Relaxed structures from a DFT study of interstitial W inside the layer in free-standing monolayer WS2 (2H) under 2% biaxial tension

They can include metastable forms and reference structures, such as a clean host or a free molecule. Learned potentials proposed many of the starting structures, and made any amorphous part.

A slab (S72W37, charge +2), relaxed in r2SCAN+rVV10:
109
Lattice="19.4003 0 0 -9.7001 16.8011 0 0 0 19" pbc="T T F"
S -0.003 2.224 7.831
S -7.773 15.684 7.83
S 7.762 15.681 7.822
S 3.251 1.876 7.982
S 6.484 1.875 7.959
S 9.697 1.871 7.959
S 12.91 1.875 7.958
S 16.144 1.875 7.982
S 4.867 4.676 7.959
S 8.087 4.668 7.959
S 11.307 4.668 7.959
S 14.528 4.676 7.958
S -1.657 4.76 7.964
S 1.651 4.759 7.965
S -3.246 7.491 7.955
S -0.003 7.501 7.953
S 3.24 7.491 7.955
S 6.47 7.461 7.959
S 9.697 7.457 7.959
S 12.924 7.461 7.958
S -4.835 10.243 7.955
S 4.829 10.244 7.955
S 8.08 10.242 7.959
S 11.314 10.242 7.959
S -1.615 10.268 7.957
S 1.608 10.268 7.957
S -6.405 12.985 7.966
S -3.205 13.047 7.954
S 3.198 13.046 7.953
S 6.399 12.985 7.965
S 9.697 13.042 7.984
S -0.003 13.059 7.957
S -4.752 15.85 7.966
S 4.746 15.849 7.965
S -1.592 15.86 7.955
S 1.586 15.86 7.955
W 9.693 16.794 8.373
W 6.519 0.003 9.504
W 9.697 0.002 9.505
W 12.875 0.004 9.504
W 4.867 2.809 9.503
W 8.09 2.806 9.505
W 11.304 2.805 9.505
W 14.527 2.808 9.503
W -1.64 2.905 9.5
W 1.634 2.903 9.501
W 3.263 5.643 9.504
W 6.476 5.602 9.505
W 9.697 5.598 9.505
W 12.919 5.602 9.505
W 16.131 5.642 9.503
W -0.003 5.659 9.503
W -1.622 8.414 9.504
W 1.616 8.414 9.504
W 4.851 8.395 9.505
W 8.082 8.386 9.505
W 11.312 8.386 9.505
W 14.543 8.395 9.505
W 6.442 11.147 9.504
W 12.952 11.147 9.505
W -3.223 11.188 9.505
W -0.003 11.198 9.505
W 3.217 11.189 9.505
W 9.697 11.176 9.504
W -8.003 13.928 9.502
W 7.996 13.931 9.501
W -4.8 13.967 9.504
W -1.605 13.992 9.505
W 1.599 13.992 9.505
W 4.793 13.967 9.503
W -6.368 16.764 9.502
W 6.363 16.76 9.501
W 9.693 16.794 10.622
S 3.25 1.875 11.022
S 6.483 1.875 11.05
S 12.912 1.875 11.049
S 16.145 1.874 11.02
S 4.865 4.675 11.049
S 14.529 4.675 11.049
S -1.657 4.758 11.04
S 1.65 4.757 11.04
S 11.313 10.243 11.05
S -6.407 12.986 11.042
S 6.401 12.987 11.041
S 9.697 13.044 11.021
S 4.748 15.85 11.04
S -4.755 15.85 11.041
S 9.697 1.871 11.051
S 8.087 4.668 11.052
S 11.307 4.668 11.051
S -3.246 7.49 11.054
S -0.003 7.5 11.055
S 3.239 7.49 11.054
S 6.47 7.461 11.052
S 9.697 7.457 11.052
S 12.924 7.461 11.052
S -4.836 10.244 11.054
S 4.829 10.244 11.054
S 8.08 10.244 11.05
S -1.615 10.267 11.053
S 1.608 10.268 11.052
S -3.206 13.047 11.055
S 3.199 13.047 11.055
S -0.003 13.059 11.053
S -1.593 15.86 11.054
S 1.587 15.86 11.054
S -0.003 2.222 11.169
S -7.775 15.685 11.171
S 7.764 15.683 11.178

A slab (S72W37, charge +2, net moment 2 μB), relaxed in r2SCAN+rVV10:
109
Lattice="19.4003 0 0 -9.7001 16.8011 0 0 0 19" pbc="T T F"
S -0.005 2.228 7.798
S -7.773 15.683 7.8
S 7.793 15.7 7.807
S 3.245 1.874 7.981
S 6.482 1.877 7.955
S 9.702 1.871 7.955
S 12.917 1.876 7.955
S 16.149 1.89 7.975
S 4.867 4.674 7.955
S 8.088 4.668 7.957
S 11.311 4.671 7.955
S 14.534 4.679 7.956
S -1.653 4.754 7.955
S 1.646 4.751 7.957
S -3.239 7.493 7.951
S 0.003 7.498 7.953
S 3.242 7.488 7.954
S 6.473 7.465 7.955
S 9.702 7.458 7.955
S 12.929 7.464 7.954
S -4.83 10.248 7.952
S 8.084 10.246 7.955
S 11.321 10.246 7.956
S -1.609 10.271 7.952
S 1.617 10.274 7.954
S 4.843 10.253 7.953
S -6.411 12.992 7.956
S 6.427 13.009 7.962
S 9.711 13.037 7.974
S -3.205 13.054 7.953
S 0.007 13.063 7.954
S 3.214 13.056 7.953
S -4.763 15.85 7.957
S -1.594 15.864 7.954
S 1.602 15.867 7.953
S 4.78 15.86 7.961
W 0.016 0.009 8.363
W 6.509 0.007 9.501
W 9.701 0.004 9.501
W 12.899 0.005 9.501
W 4.865 2.808 9.5
W 8.094 2.803 9.501
W 11.31 2.809 9.501
W 14.528 2.812 9.5
W -1.646 2.905 9.5
W 1.633 2.904 9.5
W -3.258 5.644 9.5
W -0.004 5.648 9.5
W 3.262 5.633 9.5
W 6.476 5.606 9.501
W 9.699 5.598 9.501
W 12.924 5.605 9.5
W -1.615 8.416 9.5
W 1.622 8.42 9.5
W 4.855 8.398 9.501
W 8.089 8.388 9.501
W 11.317 8.389 9.5
W 14.546 8.397 9.5
W -6.44 11.156 9.5
W -3.219 11.194 9.501
W 0.002 11.201 9.501
W 3.232 11.194 9.501
W 6.454 11.166 9.501
W 9.701 11.174 9.5
W -8.011 13.922 9.5
W 8.04 13.938 9.5
W -4.81 13.973 9.5
W -1.597 13.994 9.501
W 1.61 14.001 9.501
W 4.813 13.979 9.501
W -6.369 16.763 9.5
W 6.39 16.791 9.5
W 0.016 0.009 10.637
S 3.245 1.874 11.019
S 6.482 1.877 11.046
S 9.702 1.871 11.046
S 12.917 1.877 11.046
S 16.15 1.89 11.025
S 4.867 4.674 11.046
S 8.088 4.668 11.045
S 11.312 4.671 11.046
S 14.535 4.679 11.044
S -1.653 4.754 11.045
S 1.646 4.751 11.043
S -3.239 7.493 11.049
S 0.003 7.497 11.048
S 3.242 7.488 11.047
S 6.473 7.465 11.046
S 9.702 7.458 11.047
S 12.929 7.464 11.047
S -4.83 10.248 11.049
S 8.084 10.246 11.046
S 11.321 10.246 11.044
S -1.609 10.271 11.049
S 1.617 10.274 11.048
S 4.843 10.253 11.049
S -6.411 12.992 11.044
S 6.427 13.009 11.039
S 9.711 13.037 11.027
S -3.205 13.054 11.048
S 0.007 13.063 11.048
S 3.215 13.056 11.049
S -4.763 15.85 11.043
S -1.594 15.864 11.047
S 1.602 15.867 11.048
S 4.78 15.86 11.04
S -0.005 2.228 11.202
S -7.773 15.683 11.2
S 7.794 15.7 11.193

A slab (S72W37), relaxed in r2SCAN+rVV10:
109
Lattice="19.4003 0 0 -9.7001 16.8011 0 0 0 19" pbc="T T F"
S -0.004 2.214 7.778
S -7.784 15.689 7.776
S 7.783 15.693 7.779
S 3.246 1.874 7.979
S 6.477 1.869 7.956
S 9.698 1.868 7.956
S 12.918 1.87 7.957
S 16.147 1.875 7.979
S -1.646 4.734 7.96
S 1.641 4.733 7.96
S 4.858 4.674 7.957
S 8.085 4.667 7.956
S 11.311 4.667 7.956
S 14.537 4.674 7.957
S -3.24 7.485 7.952
S -0.002 7.491 7.952
S 3.236 7.485 7.953
S 6.467 7.463 7.957
S 9.698 7.461 7.956
S 12.928 7.463 7.956
S -4.837 10.251 7.952
S -1.613 10.268 7.952
S 1.61 10.268 7.953
S 4.834 10.252 7.953
S 8.079 10.252 7.958
S 11.317 10.251 7.957
S -6.423 13.008 7.959
S 6.42 13.009 7.961
S 9.698 13.046 7.979
S -3.213 13.052 7.951
S -0.001 13.06 7.952
S 3.21 13.053 7.953
S -4.78 15.854 7.959
S -1.599 15.859 7.951
S 1.596 15.86 7.952
S 4.777 15.855 7.961
W 0.002 0 8.374
W 4.862 2.806 9.499
W 8.087 2.802 9.499
W 11.308 2.803 9.499
W 14.532 2.807 9.5
W -1.643 2.878 9.501
W 1.635 2.878 9.501
W -3.253 5.635 9.5
W -0.002 5.643 9.5
W 3.248 5.634 9.5
W 6.471 5.601 9.499
W 9.698 5.598 9.499
W 12.924 5.602 9.499
W -1.619 8.413 9.499
W 1.615 8.413 9.499
W 4.848 8.399 9.5
W 8.082 8.39 9.5
W 11.314 8.391 9.499
W 14.548 8.398 9.499
W -6.446 11.165 9.499
W -3.223 11.191 9.498
W -0.002 11.199 9.498
W 3.22 11.192 9.499
W 6.443 11.166 9.5
W 9.699 11.181 9.5
W -8.028 13.939 9.5
W 8.025 13.94 9.501
W -4.813 13.976 9.498
W -1.606 13.992 9.498
W 1.603 13.993 9.499
W 4.81 13.977 9.5
W -6.389 16.777 9.499
W -3.196 16.796 9.498
W -0.002 16.799 9.498
W 3.192 16.797 9.499
W 6.386 16.781 9.501
W 0.003 -0.001 10.628
S 3.247 1.873 11.02
S 6.477 1.869 11.041
S 9.697 1.867 11.042
S 12.917 1.87 11.042
S 16.147 1.875 11.022
S -1.646 4.735 11.04
S 1.641 4.734 11.04
S 4.858 4.673 11.042
S 8.085 4.667 11.042
S 11.31 4.667 11.042
S 14.537 4.675 11.042
S -3.24 7.486 11.046
S -0.002 7.492 11.046
S 3.235 7.486 11.046
S 6.467 7.463 11.043
S 9.698 7.46 11.042
S 12.929 7.464 11.042
S -4.836 10.251 11.045
S -1.613 10.269 11.044
S 1.609 10.269 11.045
S 4.833 10.252 11.046
S 8.079 10.251 11.042
S 11.318 10.251 11.042
S -6.422 13.007 11.039
S 6.419 13.009 11.041
S 9.699 13.045 11.022
S -3.212 13.052 11.045
S -0.002 13.06 11.044
S 3.209 13.053 11.046
S -4.779 15.854 11.038
S -1.599 15.859 11.044
S 1.595 15.859 11.045
S 4.776 15.855 11.04
S -0.004 2.214 11.224
S -7.781 15.689 11.224
S 7.783 15.694 11.223

A slab (S72W37, charge +1, net moment 1 μB), relaxed in r2SCAN+rVV10:
109
Lattice="19.4003 0 0 -9.7001 16.8011 0 0 0 19" pbc="T T F"
S -0.003 2.221 7.806
S -7.777 15.686 7.804
S 7.774 15.688 7.805
S 3.249 1.875 7.98
S 6.48 1.872 7.957
S 9.697 1.87 7.956
S 12.914 1.872 7.957
S 16.145 1.876 7.98
S -1.651 4.748 7.961
S 1.646 4.747 7.961
S 4.862 4.675 7.957
S 8.086 4.668 7.956
S 11.309 4.668 7.957
S 14.533 4.675 7.957
S -3.243 7.488 7.953
S -0.002 7.496 7.952
S 3.238 7.488 7.953
S 6.469 7.462 7.957
S 9.697 7.459 7.957
S 12.926 7.462 7.956
S -4.836 10.247 7.952
S 4.831 10.248 7.953
S 8.079 10.247 7.957
S 11.316 10.247 7.957
S -1.614 10.268 7.953
S 1.609 10.268 7.953
S -6.413 12.996 7.96
S -3.209 13.049 7.951
S 3.204 13.05 7.952
S 6.409 12.997 7.961
S 9.697 13.043 7.98
S -0.002 13.059 7.953
S -4.765 15.852 7.96
S -1.595 15.86 7.952
S 1.591 15.86 7.952
S 4.761 15.852 7.961
W -9.701 16.799 8.375
W 6.512 -0.001 9.5
W 9.698 0 9.501
W 12.884 -0.001 9.501
W 4.865 2.808 9.501
W 8.088 2.804 9.501
W 11.306 2.804 9.501
W 14.529 2.809 9.501
W -1.641 2.892 9.501
W 1.634 2.892 9.501
W 3.255 5.638 9.501
W 6.474 5.601 9.501
W 9.697 5.598 9.501
W 12.921 5.602 9.501
W 16.139 5.639 9.501
W -0.003 5.652 9.501
W -1.621 8.413 9.501
W 1.616 8.414 9.501
W 4.85 8.397 9.501
W 8.082 8.388 9.501
W 11.313 8.388 9.501
W 14.545 8.397 9.501
W -3.223 11.19 9.5
W -0.002 11.198 9.5
W 3.218 11.19 9.501
W 6.442 11.157 9.501
W 9.698 11.177 9.501
W 12.954 11.156 9.5
W -8.014 13.933 9.5
W 8.01 13.934 9.501
W -4.806 13.972 9.5
W -1.605 13.992 9.5
W 1.601 13.992 9.5
W 4.801 13.972 9.501
W -6.378 16.769 9.5
W 6.373 16.77 9.501
W -9.7 16.799 10.625
S 3.249 1.874 11.021
S 6.48 1.872 11.045
S 9.697 1.869 11.046
S 12.914 1.872 11.045
S 16.145 1.875 11.021
S -1.651 4.747 11.041
S 1.646 4.747 11.041
S 4.862 4.675 11.045
S 8.086 4.667 11.046
S 11.309 4.668 11.046
S 14.533 4.675 11.045
S -3.243 7.488 11.049
S -0.003 7.497 11.05
S 3.238 7.488 11.049
S 6.469 7.462 11.046
S 9.698 7.459 11.046
S 12.927 7.462 11.046
S -4.836 10.248 11.048
S 4.831 10.248 11.049
S 8.079 10.247 11.045
S 11.316 10.247 11.045
S -1.614 10.268 11.048
S 1.609 10.268 11.048
S -6.413 12.996 11.04
S -3.209 13.05 11.049
S 3.204 13.05 11.05
S 6.409 12.997 11.041
S 9.698 13.044 11.021
S -0.003 13.059 11.047
S -4.765 15.851 11.04
S -1.596 15.859 11.048
S 1.591 15.86 11.049
S 4.761 15.852 11.04
S -0.003 2.221 11.195
S -7.776 15.686 11.195
S 7.774 15.689 11.196

A slab (S72W37, charge +1, net moment 1 μB), relaxed in HSE06:
109
Lattice="19.3326 0 0 -9.6663 16.7425 0 0 0 19" pbc="T T F"
S 0.001 2.225 7.809
S -7.738 15.628 7.808
S 7.742 15.63 7.81
S 3.243 1.871 7.985
S 6.462 1.867 7.963
S 9.667 1.864 7.963
S 12.871 1.867 7.963
S 16.09 1.872 7.984
S -1.642 4.734 7.965
S 1.643 4.734 7.965
S 4.849 4.661 7.962
S 8.061 4.653 7.963
S 11.273 4.653 7.963
S 14.485 4.662 7.963
S 6.449 7.438 7.963
S 9.667 7.434 7.963
S 12.885 7.438 7.963
S -3.228 7.465 7.959
S 0.001 7.473 7.958
S 3.229 7.465 7.959
S -4.815 10.214 7.96
S -1.605 10.235 7.961
S 1.607 10.235 7.961
S 4.817 10.214 7.96
S 8.054 10.213 7.963
S 11.281 10.212 7.964
S -6.387 12.953 7.967
S -3.194 13.006 7.959
S 0.001 13.015 7.961
S 3.195 13.006 7.959
S 6.389 12.953 7.967
S 9.667 12.997 7.986
S -4.745 15.797 7.967
S -1.586 15.805 7.96
S 1.589 15.805 7.96
S 4.747 15.798 7.967
W 0.004 0 8.382
W 6.492 0 9.503
W 9.667 0.001 9.504
W 12.842 0 9.503
W 4.853 2.801 9.501
W 8.063 2.796 9.503
W 11.27 2.796 9.503
W 14.481 2.801 9.501
W -1.632 2.884 9.499
W 1.632 2.884 9.5
W -3.245 5.621 9.502
W 0.001 5.634 9.501
W 3.247 5.621 9.502
W 6.454 5.584 9.502
W 9.667 5.58 9.503
W 12.88 5.584 9.503
W -4.834 8.37 9.503
W -1.611 8.386 9.503
W 1.613 8.386 9.503
W 4.836 8.37 9.503
W 8.058 8.361 9.503
W 11.277 8.361 9.503
W -6.42 11.12 9.503
W 6.423 11.12 9.503
W 9.667 11.139 9.503
W -3.209 11.153 9.504
W 0.001 11.161 9.504
W 3.211 11.153 9.504
W -7.984 13.886 9.501
W -4.786 13.925 9.503
W -1.597 13.945 9.504
W 1.598 13.945 9.504
W 4.788 13.925 9.502
W 7.986 13.887 9.501
W -6.352 16.712 9.5
W 6.354 16.714 9.5
W 0.004 0.001 10.616
S 3.242 1.871 11.015
S 6.461 1.867 11.042
S 9.667 1.865 11.043
S 12.873 1.867 11.042
S 16.092 1.872 11.016
S -1.641 4.732 11.036
S 1.643 4.732 11.036
S 4.848 4.661 11.041
S 8.061 4.653 11.043
S 11.273 4.653 11.043
S 14.486 4.661 11.041
S 6.449 7.438 11.043
S 9.667 7.434 11.043
S 12.885 7.438 11.043
S -3.228 7.463 11.046
S 0.001 7.471 11.047
S 3.229 7.463 11.046
S -4.815 10.214 11.047
S -1.605 10.234 11.047
S 1.607 10.234 11.047
S 4.818 10.214 11.047
S 8.054 10.213 11.042
S 11.28 10.213 11.043
S -6.388 12.953 11.038
S -3.195 13.006 11.048
S 0.001 13.015 11.047
S 3.197 13.006 11.048
S 6.39 12.954 11.038
S 9.667 12.999 11.017
S -4.746 15.798 11.037
S -1.587 15.806 11.047
S 1.589 15.806 11.047
S 4.749 15.799 11.037
S 0 2.224 11.19
S -7.738 15.629 11.192
S 7.743 15.632 11.19

A slab (S72W37), relaxed in HSE06:
109
Lattice="19.3326 0 0 -9.6663 16.7425 0 0 0 19" pbc="T T F"
S 0 2.217 7.78
S -7.746 15.634 7.777
S 7.75 15.636 7.778
S 3.241 1.871 7.985
S 6.459 1.865 7.964
S 9.667 1.863 7.964
S 12.875 1.865 7.964
S 16.092 1.872 7.985
S -1.636 4.717 7.968
S 1.638 4.717 7.968
S 4.845 4.66 7.965
S 8.06 4.653 7.964
S 11.274 4.653 7.964
S 14.49 4.661 7.965
S 6.447 7.439 7.964
S 9.667 7.436 7.963
S 12.887 7.439 7.964
S -3.225 7.461 7.96
S 0.001 7.466 7.961
S 3.227 7.46 7.961
S -4.816 10.217 7.959
S -1.605 10.234 7.96
S 1.607 10.234 7.96
S 4.819 10.217 7.959
S 8.053 10.216 7.963
S 11.282 10.216 7.962
S -6.398 12.965 7.964
S -3.199 13.009 7.958
S 0.001 13.016 7.959
S 3.201 13.009 7.958
S 6.401 12.966 7.965
S 9.667 12.999 7.982
S -4.761 15.802 7.965
S -1.591 15.806 7.959
S 1.593 15.806 7.959
S 4.764 15.803 7.965
W 0.003 0.001 8.378
W 9.667 -0.001 9.501
W 4.85 2.799 9.502
W 8.062 2.795 9.502
W 11.272 2.795 9.502
W 14.484 2.8 9.502
W -1.634 2.867 9.502
W 1.634 2.867 9.502
W -3.238 5.616 9.503
W 0.001 5.624 9.503
W 3.24 5.615 9.503
W 6.452 5.584 9.503
W 9.667 5.581 9.503
W 12.882 5.584 9.502
W -4.832 8.371 9.502
W -1.61 8.385 9.502
W 1.612 8.385 9.503
W 4.834 8.371 9.502
W 8.057 8.363 9.501
W 11.278 8.363 9.501
W -6.421 11.129 9.5
W 6.424 11.13 9.5
W 9.668 11.143 9.499
W -3.209 11.154 9.501
W 0.001 11.162 9.501
W 3.212 11.155 9.501
W -7.999 13.893 9.499
W -4.794 13.93 9.5
W -1.598 13.945 9.5
W 1.601 13.946 9.501
W 4.797 13.931 9.5
W 8.002 13.894 9.499
W -6.365 16.723 9.5
W -3.182 16.739 9.501
W 3.185 16.74 9.501
W 6.367 16.725 9.5
W 0.003 0 10.619
S 3.241 1.869 11.018
S 6.459 1.864 11.04
S 9.667 1.862 11.04
S 12.875 1.864 11.039
S 16.092 1.87 11.018
S -1.637 4.717 11.038
S 1.638 4.716 11.038
S 4.845 4.66 11.041
S 8.06 4.653 11.041
S 11.274 4.653 11.041
S 14.489 4.66 11.04
S 6.448 7.44 11.041
S 9.667 7.437 11.04
S 12.887 7.44 11.04
S -3.225 7.461 11.044
S 0.001 7.466 11.045
S 3.227 7.461 11.045
S -4.817 10.219 11.043
S -1.605 10.235 11.043
S 1.607 10.235 11.043
S 4.82 10.219 11.043
S 8.054 10.218 11.038
S 11.282 10.218 11.038
S -6.399 12.966 11.034
S -3.2 13.009 11.043
S 0.001 13.016 11.042
S 3.202 13.01 11.043
S 6.402 12.967 11.034
S 9.668 13 11.015
S -4.762 15.801 11.035
S -1.591 15.805 11.043
S 1.593 15.805 11.043
S 4.765 15.802 11.035
S 0 2.214 11.223
S -7.747 15.633 11.22
S 7.751 15.636 11.22

A slab (S72W37, charge +2), relaxed in HSE06:
109
Lattice="19.3326 0 0 -9.6663 16.7425 0 0 0 19" pbc="T T F"
S 0.002 2.233 7.835
S -7.73 15.625 7.833
S 7.737 15.628 7.837
S 3.244 1.872 7.985
S 6.465 1.87 7.958
S 9.668 1.867 7.958
S 12.87 1.87 7.959
S 16.091 1.872 7.984
S -1.646 4.746 7.965
S 1.649 4.746 7.965
S 4.853 4.662 7.958
S 8.063 4.654 7.958
S 11.272 4.654 7.958
S 14.482 4.663 7.958
S 6.452 7.437 7.958
S 9.668 7.433 7.958
S 12.884 7.438 7.958
S -3.229 7.467 7.954
S 0.002 7.478 7.952
S 3.233 7.467 7.954
S -4.813 10.211 7.954
S -1.604 10.235 7.955
S 1.608 10.235 7.955
S 4.817 10.211 7.954
S 8.056 10.209 7.959
S 11.28 10.209 7.959
S -6.378 12.942 7.965
S 6.382 12.942 7.965
S -3.189 13.003 7.952
S 0.002 13.016 7.955
S 3.192 13.004 7.952
S 9.668 12.998 7.984
S -4.73 15.796 7.965
S -1.582 15.807 7.954
S 1.586 15.807 7.954
S 4.734 15.796 7.965
W 0.005 0.001 8.385
W 6.5 0.005 9.499
W 9.668 0.004 9.499
W 12.836 0.005 9.499
W 4.855 2.802 9.499
W 8.066 2.798 9.5
W 11.27 2.798 9.5
W 14.481 2.802 9.499
W -1.628 2.897 9.499
W 1.63 2.898 9.499
W 0.002 5.643 9.499
W 3.255 5.625 9.499
W 6.457 5.585 9.5
W 9.668 5.581 9.5
W 12.879 5.585 9.5
W 16.081 5.626 9.499
W -1.611 8.387 9.499
W 1.614 8.388 9.499
W 4.839 8.369 9.499
W 8.059 8.359 9.5
W 11.277 8.36 9.5
W 14.498 8.369 9.499
W 6.423 11.112 9.499
W 9.668 11.138 9.5
W 12.913 11.112 9.5
W -3.207 11.152 9.499
W 0.002 11.161 9.499
W 3.211 11.152 9.499
W -7.97 13.883 9.5
W -4.777 13.921 9.499
W -1.594 13.945 9.499
W 1.598 13.945 9.499
W 4.781 13.921 9.499
W 7.973 13.882 9.499
W -6.341 16.703 9.5
W 6.344 16.705 9.499
W 0.005 0.001 10.617
S 3.244 1.872 11.014
S 6.465 1.87 11.041
S 9.668 1.867 11.041
S 12.87 1.87 11.04
S 16.091 1.872 11.015
S -1.646 4.746 11.034
S 1.649 4.747 11.034
S 4.853 4.662 11.04
S 8.063 4.654 11.041
S 11.272 4.654 11.041
S 14.482 4.662 11.04
S 6.451 7.438 11.041
S 9.668 7.433 11.041
S 12.884 7.438 11.041
S -3.229 7.467 11.044
S 0.002 7.478 11.046
S 3.232 7.467 11.044
S -4.813 10.211 11.044
S -1.604 10.235 11.042
S 1.607 10.235 11.042
S 4.817 10.211 11.044
S 8.056 10.209 11.041
S 11.28 10.209 11.041
S -6.378 12.942 11.034
S 6.381 12.942 11.034
S -3.188 13.003 11.046
S 0.002 13.015 11.042
S 3.192 13.003 11.045
S 9.668 12.998 11.015
S -4.73 15.796 11.034
S -1.582 15.807 11.044
S 1.586 15.807 11.044
S 4.734 15.796 11.033
S 0.002 2.233 11.165
S -7.729 15.625 11.167
S 7.737 15.627 11.162

A slab (S72W37, charge -1, net moment 1 μB), relaxed in r2SCAN+rVV10:
109
Lattice="19.4003 0 0 -9.7001 16.8011 0 0 0 19" pbc="T T F"
S -0.004 2.211 7.788
S -7.785 15.689 7.786
S 7.776 15.689 7.789
S 3.251 1.875 7.975
S 6.478 1.869 7.96
S 9.697 1.866 7.96
S 12.916 1.869 7.963
S 16.141 1.874 7.979
S -1.648 4.733 7.963
S 1.641 4.734 7.962
S 4.859 4.674 7.961
S 8.085 4.667 7.961
S 11.309 4.667 7.962
S 14.535 4.672 7.963
S -3.242 7.484 7.959
S -0.003 7.489 7.958
S 3.236 7.485 7.958
S 6.466 7.463 7.962
S 9.697 7.459 7.962
S 12.927 7.463 7.962
S -4.839 10.249 7.958
S 4.832 10.25 7.96
S 8.077 10.25 7.964
S 11.315 10.25 7.963
S -1.615 10.267 7.959
S 1.608 10.267 7.96
S -6.424 13.005 7.963
S 6.416 13.005 7.966
S 9.695 13.04 7.979
S -3.214 13.051 7.957
S -0.003 13.057 7.959
S 3.208 13.051 7.959
S -4.779 15.852 7.961
S -1.599 15.858 7.957
S 1.593 15.858 7.959
S 4.772 15.852 7.965
W 9.696 16.796 8.372
W 4.861 2.805 9.499
W 8.087 2.801 9.5
W 11.306 2.801 9.502
W 14.532 2.805 9.502
W -1.655 2.878 9.5
W 1.648 2.878 9.499
W -0.004 5.641 9.501
W 3.248 5.632 9.501
W 6.471 5.601 9.501
W 9.697 5.597 9.502
W 12.922 5.601 9.502
W 16.146 5.631 9.502
W -1.62 8.409 9.502
W 1.613 8.409 9.502
W 4.848 8.396 9.503
W 8.08 8.389 9.503
W 11.313 8.389 9.503
W 14.545 8.396 9.502
W -3.226 11.191 9.502
W -0.004 11.197 9.503
W 3.219 11.191 9.504
W 6.442 11.165 9.504
W 9.697 11.181 9.503
W 12.951 11.165 9.502
W -8.033 13.927 9.5
W 8.026 13.927 9.503
W -4.815 13.975 9.5
W -1.609 13.991 9.501
W 1.602 13.991 9.503
W 4.807 13.975 9.504
W -6.382 16.786 9.498
W -3.198 16.795 9.499
W -0.004 16.799 9.501
W 3.19 16.795 9.503
W 6.374 16.786 9.502
W 9.697 16.796 10.623
S 3.251 1.875 11.021
S 6.477 1.869 11.039
S 9.696 1.866 11.042
S 12.916 1.869 11.042
S 16.143 1.875 11.024
S -1.647 4.732 11.039
S 1.641 4.732 11.038
S 4.858 4.672 11.04
S 8.084 4.666 11.042
S 11.309 4.666 11.043
S 14.535 4.672 11.042
S -3.242 7.483 11.046
S -0.004 7.488 11.046
S 3.235 7.483 11.046
S 6.466 7.462 11.043
S 9.697 7.459 11.043
S 12.928 7.462 11.043
S -4.839 10.249 11.046
S 4.831 10.249 11.047
S 8.078 10.249 11.043
S 11.316 10.25 11.042
S -1.615 10.267 11.045
S 1.607 10.266 11.046
S -6.424 13.007 11.038
S 6.417 13.006 11.042
S 9.697 13.041 11.025
S -3.215 13.052 11.045
S -0.004 13.058 11.045
S 3.207 13.051 11.048
S -4.78 15.854 11.037
S -1.601 15.859 11.044
S 1.592 15.859 11.046
S 4.772 15.854 11.041
S -0.003 2.211 11.21
S -7.784 15.691 11.21
S 7.778 15.691 11.214

A slab (S72W37, charge -2, net moment 2 μB), relaxed in r2SCAN+rVV10:
109
Lattice="19.4003 0 0 -9.7001 16.8011 0 0 0 19" pbc="T T F"
S -0.023 2.22 7.796
S -7.741 15.654 7.759
S 7.83 15.732 7.833
S 3.232 1.864 7.98
S 6.471 1.868 7.962
S 9.695 1.869 7.96
S 12.918 1.873 7.963
S 16.14 1.886 7.975
S -1.651 4.743 7.962
S 1.635 4.742 7.958
S 4.85 4.668 7.964
S 8.08 4.667 7.961
S 11.307 4.67 7.96
S 14.534 4.68 7.961
S -3.239 7.491 7.955
S 0 7.495 7.956
S 3.237 7.489 7.957
S 6.465 7.465 7.96
S 9.695 7.462 7.96
S 12.928 7.466 7.96
S -4.83 10.248 7.954
S -1.606 10.27 7.955
S 1.615 10.273 7.956
S 4.838 10.257 7.956
S 8.082 10.258 7.963
S 11.32 10.252 7.959
S -6.409 12.996 7.962
S -3.203 13.05 7.953
S 6.424 13.02 7.957
S 9.705 13.049 7.977
S 0.006 13.061 7.956
S 3.218 13.059 7.958
S -4.765 15.846 7.959
S -1.592 15.859 7.955
S 1.6 15.863 7.956
S 4.784 15.86 7.959
W 0.077 0.006 8.361
W 9.702 -0.001 9.499
W 16.066 0.003 9.502
W 4.848 2.796 9.5
W 8.083 2.802 9.5
W 11.305 2.805 9.5
W 14.533 2.813 9.501
W -1.667 2.894 9.502
W 1.632 2.901 9.501
W -3.255 5.643 9.5
W -0.003 5.65 9.5
W 3.24 5.636 9.5
W 6.466 5.601 9.5
W 9.694 5.6 9.5
W 12.921 5.605 9.5
W -4.85 8.4 9.499
W -1.617 8.416 9.499
W 1.617 8.417 9.5
W 4.85 8.402 9.5
W 8.08 8.393 9.5
W 11.313 8.392 9.499
W -6.438 11.16 9.499
W -3.217 11.191 9.498
W 0.004 11.201 9.499
W 3.225 11.196 9.5
W 6.443 11.179 9.5
W 9.705 11.189 9.499
W -8.015 13.925 9.5
W 8.027 13.924 9.501
W -4.8 13.97 9.499
W -1.599 13.992 9.498
W 1.609 13.997 9.499
W 4.819 13.985 9.5
W -6.373 16.76 9.5
W -3.191 16.791 9.499
W 3.197 16.795 9.5
W 0.077 0.007 10.646
S 3.232 1.863 11.02
S 6.471 1.867 11.037
S 9.695 1.868 11.039
S 12.917 1.873 11.038
S 16.14 1.886 11.027
S -1.651 4.745 11.039
S 1.635 4.743 11.044
S 4.85 4.668 11.036
S 8.08 4.667 11.039
S 11.307 4.67 11.039
S 14.534 4.681 11.04
S -3.239 7.492 11.044
S -0.001 7.496 11.043
S 3.237 7.489 11.043
S 6.465 7.465 11.039
S 9.696 7.462 11.039
S 12.928 7.467 11.039
S -4.829 10.249 11.043
S -1.607 10.271 11.042
S 1.614 10.273 11.042
S 4.837 10.257 11.043
S 8.082 10.258 11.036
S 11.32 10.252 11.039
S -6.409 12.996 11.036
S -3.203 13.049 11.043
S 6.424 13.02 11.044
S 9.706 13.049 11.023
S 0.006 13.061 11.042
S 3.217 13.059 11.042
S -4.764 15.845 11.039
S -1.592 15.859 11.042
S 1.599 15.862 11.043
S 4.783 15.86 11.042
S -0.022 2.222 11.208
S -7.74 15.654 11.241
S 7.83 15.731 11.171
